Relaxed structures from a DFT study of a free-standing 1.1 nm thick (111) film of Rh (Fm-3m); 5 atomic layers, with 8 F atoms/nm² adsorbed in an ordered layer on the top face

They can include metastable forms, forms that only their symmetry keeps from distorting, and reference structures, such as a clean host or a free molecule. Many lattices were held, and may come from another functional.

A film (1 F and 10 Rh atoms), relaxed in PBEsol:
11
Lattice="4.0353 2.3298 0 -1.3451 2.3298 0 0 0 23.8" pbc="T T F"
Rh 1.347 0.778 7.575
Rh 2.705 3.11 7.572
Rh 0.017 0.017 9.702
Rh 1.358 2.34 9.704
Rh 0.015 1.574 11.873
Rh 1.373 3.898 11.86
Rh 2.701 3.106 14.011
Rh 0.013 3.081 14.095
Rh -0.001 0.036 16.176
Rh 1.358 2.31 16.167
F 2.731 2.105 17.786

A film (1 F and 10 Rh atoms), relaxed in PBEsol:
11
Lattice="4.0353 2.3298 0 -1.3451 2.3298 0 0 0 23.8" pbc="T T F"
Rh 2.695 3.108 7.546
Rh -0.005 3.102 7.551
Rh 0.009 0.005 9.676
Rh 1.348 2.331 9.684
Rh 1.359 3.89 11.834
Rh 0.006 1.557 11.851
Rh 2.667 3.092 13.979
Rh -0.031 3.087 14.081
Rh 1.295 2.3 16.143
Rh 2.667 4.645 16.141
F 2.839 1.643 17.723

A film (1 F and 10 Rh atoms), relaxed in r2SCAN:
11
Lattice="4.0353 2.3298 0 -1.3451 2.3298 0 0 0 23.8" pbc="T T F"
Rh 0.064 3.085 7.507
Rh 2.743 3.073 7.513
Rh -1.277 2.299 9.67
Rh 1.422 2.299 9.658
Rh 0.084 1.531 11.837
Rh 1.427 3.846 11.859
Rh 0.047 3.074 14.008
Rh 2.718 3.082 14.11
Rh -1.319 2.29 16.2
Rh 1.415 2.27 16.209
F 0.466 1.328 17.811

A film (1 F and 10 Rh atoms), relaxed in PBEsol:
11
Lattice="4.0353 2.3298 0 -1.3451 2.3298 0 0 0 23.8" pbc="T T F"
Rh -0.066 3.068 7.603
Rh 2.616 3.063 7.604
Rh 1.269 2.285 9.734
Rh 2.615 4.615 9.735
Rh -0.083 1.504 11.902
Rh 1.257 3.831 11.896
Rh -0.064 3.069 14.055
Rh 2.617 3.064 14.11
Rh 1.287 2.296 16.201
Rh 2.633 4.626 16.202
F -0.576 2.773 17.922

A film (1 F and 10 Rh atoms), relaxed in r2SCAN:
11
Lattice="4.0353 2.3298 0 -1.3451 2.3298 0 0 0 23.8" pbc="T T F"
Rh -0.074 3.063 7.555
Rh 2.607 3.058 7.558
Rh 1.262 2.281 9.708
Rh 2.607 4.611 9.714
Rh -0.086 1.503 11.897
Rh 1.252 3.829 11.895
Rh -0.07 3.065 14.066
Rh 2.61 3.059 14.133
Rh 2.631 4.625 16.242
Rh 1.288 2.296 16.25
F -0.521 2.805 17.947
